Relaxed structures from a DFT study of the aqueous cleavage of the Si-O bond of Si(OSiH3)2F-OSiH3 (a cluster model of SiO2) by HF with H3O⁺; 3 further explicit waters, its parts already together

They can include metastable forms and fragments. Learned potentials proposed many of the starting structures.

The reactants' complex (2 F, 19 H, 7 O and 4 Si atoms, charge +1, singlet), relaxed in B3LYP-D4 in a continuum of water:
32
pbc="F F F"
F -1.044 -2.839 2.3
Si -0.44 -1.894 1.149
O -0.902 -2.529 -0.245
Si -0.871 -2.853 -1.864
O -1.079 -0.421 1.385
Si -2.373 0.525 0.923
O 1.143 -1.857 1.376
Si 2.721 -1.924 0.89
F 1.012 -0.194 -1.257
O -0.546 1.103 -2.497
O 1.533 1.892 0.215
O 0.928 1.271 2.588
O -0.308 3.346 -0.936
H -1.708 -4.054 -2.087
H 0.519 -3.117 -2.296
H -1.435 -1.704 -2.604
H -1.956 1.933 1.086
H -2.709 0.233 -0.488
H -3.526 0.221 1.799
H 3.26 -0.551 0.796
H 2.814 -2.611 -0.417
H 3.467 -2.686 1.917
H 0.298 0.345 -1.828
H -1.436 0.714 -2.473
H 0.839 2.526 -0.166
H -0.6 1.96 -2.004
H 1.432 1.042 -0.303
H 1.289 1.683 1.207
H 0.587 2.009 3.119
H 0.168 0.673 2.449
H -0.018 4.169 -1.363
H -1.057 3.592 -0.368

The products' complex (2 F, 19 H, 7 O and 4 Si atoms, charge +1, singlet), relaxed in B3LYP-D4 in a continuum of water:
32
pbc="F F F"
F 3.016 0.755 1.559
Si 1.78 0.348 0.627
O 2.286 -0.625 -0.517
Si 2.914 -1.403 -1.828
O 1.085 1.671 0.086
Si 0.524 3.227 0.137
O -1.01 -0.319 -1.055
Si -0.753 0.414 -2.521
F 0.819 -0.467 1.605
O -0.603 -2.844 -0.284
O -2.085 -2.111 1.954
O -0.809 1.8 2.695
O -2.218 0.3 1.137
H 1.847 -2.225 -2.438
H 4.024 -2.265 -1.363
H 3.413 -0.402 -2.796
H 1.013 3.898 -1.089
H -0.952 3.215 0.144
H 1.06 3.913 1.333
H -1.556 -0.245 -3.58
H 0.677 0.365 -2.902
H -1.182 1.818 -2.349
H -0.82 -1.282 -0.892
H -0.922 -3.562 -0.854
H -2.932 -2.582 1.989
H 0.324 -3.063 -0.093
H -1.589 -2.508 1.199
H -2.227 -0.653 1.538
H -1.337 2.47 3.157
H -0.391 1.278 3.398
H -1.661 0.898 1.751
H -1.734 0.188 0.251

An intermediate (2 F, 19 H, 7 O and 4 Si atoms, charge +1, singlet), relaxed in B3LYP-D4 in a continuum of water:
32
pbc="F F F"
F -0.847 -2.451 1.023
Si -0.472 -1.189 -0.079
O -1.153 -2.047 -1.313
Si -1.353 -1.832 -2.936
O -1.392 -0.116 0.838
Si -2.394 -0.444 2.14
O 1.167 -1.358 0.305
Si 1.906 -2.564 1.209
F -0.043 0.092 -1.136
O 2.616 0.683 -0.253
O 1.607 2.655 1.057
O -0.965 2.43 0.455
O -1.071 2.474 -2.08
H -2.162 -0.621 -3.218
H -2.069 -3.026 -3.444
H -0.043 -1.72 -3.623
H -3.028 0.854 2.464
H -3.433 -1.427 1.767
H -1.617 -0.915 3.307
H 3.355 -2.281 1.088
H 1.607 -3.896 0.642
H 1.506 -2.488 2.63
H 2.036 -0.149 -0.06
H 2.246 1.475 0.288
H 1.99 3.509 0.788
H 3.525 0.506 0.052
H 1.772 2.586 2.014
H -0.005 2.578 0.717
H -1.021 2.566 -0.571
H -1.147 1.442 0.606
H -0.663 1.589 -2.16
H -0.457 3.084 -2.519

An intermediate (2 F, 19 H, 7 O and 4 Si atoms, charge +1, singlet), relaxed in B3LYP-D4 in a continuum of water:
32
pbc="F F F"
F 1.27 -0.002 1.202
Si 0.417 0.831 0.107
O -0.231 -0.07 -1.116
Si -1.77 -0.24 -1.75
O -0.034 2.381 0.348
Si 0.436 3.91 -0.089
O -1.115 0.405 1.193
Si -2.104 1.523 2.015
F 1.813 1.217 -0.749
O -1.215 -2.12 1.686
O 1.494 -2.123 -1.64
O 0.969 -3.384 0.473
O 3.664 -0.816 -1.351
H -2.485 1.05 -1.636
H -1.596 -0.625 -3.166
H -2.497 -1.299 -1.017
H 0.439 4.032 -1.565
H -0.555 4.836 0.499
H 1.786 4.198 0.448
H -2.82 2.351 1.029
H -3.047 0.668 2.768
H -1.287 2.334 2.937
H -1.196 -0.585 1.435
H -1.211 -2.317 2.638
H -2.045 -2.499 1.349
H 0.727 -4.311 0.322
H 2.427 -1.687 -1.557
H 0.854 -1.364 -1.603
H 4.184 -0.695 -2.161
H 0.182 -2.967 0.9
H 1.3 -2.685 -0.776
H 3.248 0.051 -1.174
